Relaxed structures: CdSe0.125Te0.875/Cd0.0625Mg0.9375Te on MgTe(110)

Each layer is strained to the substrate's lattice, and an alloy is one quasirandom cell.

Bulk CdSe0.125Te0.875, strained in its (110) plane (16 Cd, 2 Se and 14 Te atoms), relaxed in r2SCAN+rVV10:
32
Lattice="9.1245 0 0 0 12.904 0 0 0 9.1928" pbc="T T T"
Cd 0.005 6.453 1.147
Cd 4.554 0.034 1.156
Cd 0.008 0.119 1.246
Te 2.266 4.791 1.168
Te 6.856 4.803 1.173
Cd 4.555 6.428 1.157
Te 2.258 11.321 1.163
Te 6.866 11.318 1.164
Cd 2.282 9.683 3.446
Se 0.025 1.641 3.461
Te 4.543 1.65 3.463
Cd 6.941 3.144 3.455
Cd 2.19 3.23 3.539
Te 0.013 8.03 3.47
Te 4.548 8.025 3.47
Cd 6.842 9.66 3.456
Cd 0 0.098 5.649
Cd 4.564 0.009 5.741
Se 2.267 4.802 5.721
Te 6.857 4.815 5.723
Cd 4.466 6.342 5.737
Cd 0.096 6.363 5.746
Te 2.258 11.317 5.732
Te 6.868 11.313 5.732
Cd 2.273 3.317 7.946
Te 0.023 1.626 8.03
Te 4.538 1.64 8.031
Cd 6.849 3.231 8.039
Te 0.013 8.033 8.02
Te 4.548 8.029 8.022
Cd 2.273 9.705 8.045
Cd 6.851 9.683 8.036

Bulk Cd0.0625Mg0.9375Te, strained in its (110) plane (Cd0.0625Mg0.9375Te), relaxed in r2SCAN+rVV10:
{"group": "Pm", "cell": {"a": 9.139, "b": 9.125, "c": 12.904, "beta": 90.0}, "sites": [["Cd", "1b", 0.8748, 0.5, 0.9998], ["Mg", "1a", 0.3751, 0, 0.5], ["Mg", "1a", 0.3752, 0, 0.9999], ["Mg", "1a", 0.8751, 0, 0.5], ["Mg", "1a", 0.8752, 0, 0.9994], ["Mg", "1b", 0.3747, 0.5, 0.0006], ["Mg", "1b", 0.3752, 0.5, 0.4999], ["Mg", "1b", 0.8751, 0.5, 0.4999], ["Mg", "2c", 0.1251, 0.2499, 0.2502], ["Mg", "2c", 0.1252, 0.2497, 0.7497], ["Mg", "2c", 0.6244, 0.2499, 0.2502], ["Mg", "2c", 0.6251, 0.2497, 0.7497], ["Te", "1a", 0.1251, 0, 0.3753], ["Te", "1a", 0.1253, 0, 0.875], ["Te", "1a", 0.625, 0, 0.3753], ["Te", "1a", 0.6251, 0, 0.875], ["Te", "1b", 0.1251, 0.5, 0.375], ["Te", "1b", 0.128, 0.5, 0.8734], ["Te", "1b", 0.6216, 0.5, 0.8734], ["Te", "1b", 0.6251, 0.5, 0.375], ["Te", "2c", 0.3748, 0.2498, 0.1251], ["Te", "2c", 0.3751, 0.2499, 0.6248], ["Te", "2c", 0.8748, 0.2469, 0.1267], ["Te", "2c", 0.8751, 0.2501, 0.6251]]}

A superlattice of the two layers (34 Cd, 30 Mg, 4 Se and 60 Te atoms), relaxed in r2SCAN:
128
Lattice="9.1245 0 0 0 12.904 0 0 0 36.6642" pbc="T T T"
Cd 4.557 0.024 1.121
Te 2.262 4.766 1.144
Te 6.858 4.772 1.1
Cd 4.557 6.414 1.119
Cd 0.001 6.45 1.09
Te 2.255 11.301 1.106
Te 6.867 11.301 1.139
Cd 0.005 0.11 1.242
Te 4.543 1.639 3.436
Cd 6.938 3.146 3.423
Te 0.014 8.01 3.434
Te 4.546 8.006 3.443
Cd 6.84 9.646 3.432
Cd 2.283 9.677 3.408
Se 0.024 1.637 3.455
Cd 2.192 3.229 3.531
Cd 9.123 0.087 5.639
Cd 4.565 0 5.724
Se 2.266 4.796 5.718
Te 6.856 4.805 5.705
Cd 4.466 6.335 5.725
Cd 0.095 6.36 5.73
Te 2.258 11.301 5.709
Te 6.867 11.296 5.717
Cd 2.272 3.308 7.944
Te 0.022 1.614 8.023
Te 4.539 1.626 8.024
Cd 6.849 3.225 8.031
Te 0.013 8.023 8.015
Te 4.548 8.02 8.015
Cd 2.273 9.7 8.035
Cd 6.85 9.676 8.031
Cd 0.007 6.449 10.345
Cd 4.555 6.423 10.349
Cd 4.555 0.026 10.353
Cd 0.009 0.108 10.434
Te 2.267 4.782 10.362
Te 6.857 4.794 10.366
Te 2.26 11.307 10.357
Te 6.865 11.305 10.358
Se 0.025 1.632 12.647
Te 4.545 1.634 12.673
Cd 6.94 3.139 12.657
Cd 2.193 3.221 12.735
Te 0.014 8.018 12.68
Te 4.549 8.012 12.671
Cd 2.285 9.676 12.651
Cd 6.841 9.651 12.657
Cd -0.001 0.092 14.837
Se 2.265 4.788 14.924
Te 6.858 4.798 14.941
Cd 4.466 6.327 14.941
Te 2.258 11.304 14.949
Te 6.869 11.299 14.942
Cd 4.566 0.006 14.969
Cd 0.095 6.358 14.969
Te 0.021 1.633 17.208
Cd 2.282 3.327 17.168
Te 4.546 7.994 17.237
Cd 6.848 9.65 17.237
Te 4.536 1.621 17.286
Cd 6.839 3.242 17.285
Te 0.017 7.998 17.274
Cd 2.277 9.685 17.263
Cd 0.004 0.014 19.536
Mg 4.56 0.025 19.559
Te 2.283 4.869 19.553
Te 6.841 4.876 19.601
Mg 0.003 6.457 19.58
Mg 4.559 6.466 19.561
Te 2.316 11.291 19.589
Te 6.812 11.287 19.556
Te 4.564 1.624 21.838
Mg 2.289 3.237 21.817
Mg 6.836 3.238 21.846
Te 4.564 8.076 21.837
Te 9.123 8.081 21.843
Mg 6.843 9.683 21.839
Te 0 1.648 21.856
Mg 2.282 9.676 21.854
Mg 0 -0.001 24.107
Mg 4.562 0.008 24.111
Te 2.283 4.849 24.099
Te 6.842 4.854 24.118
Mg 0.001 6.457 24.111
Mg 4.562 6.459 24.108
Te 2.283 11.301 24.118
Te 6.842 11.301 24.111
Te 0.001 1.647 26.357
Te 4.562 1.624 26.384
Mg 2.288 3.241 26.383
Mg 6.837 3.238 26.39
Te 0 8.071 26.386
Te 4.562 8.067 26.386
Mg 2.282 9.677 26.385
Mg 6.843 9.678 26.382
Cd 0 0.011 28.676
Mg 4.562 0.017 28.662
Te 2.281 4.847 28.666
Te 6.843 4.849 28.666
Mg 0 6.457 28.662
Mg 4.562 6.457 28.666
Te 2.314 11.275 28.667
Te 6.811 11.274 28.667
Te 4.561 1.627 30.936
Mg 6.837 3.241 30.945
Te 0 8.073 30.935
Te 4.562 8.068 30.946
Mg 2.282 9.677 30.95
Te 0 1.647 30.996
Mg 2.287 3.244 30.952
Mg 6.842 9.677 30.953
Mg 4.562 0.003 33.203
Te 2.283 4.858 33.232
Te 6.841 4.861 33.215
Mg 0 6.46 33.209
Mg 4.562 6.467 33.229
Te 2.283 11.3 33.217
Te 6.841 11.299 33.223
Mg 0 12.898 33.246
Te 4.562 1.639 35.452
Te 9.123 1.632 35.507
Mg 2.277 3.223 35.495
Mg 6.846 3.225 35.469
Te 4.564 8.099 35.495
Te 9.122 8.104 35.458
Mg 2.278 9.695 35.494
Mg 6.845 9.704 35.511
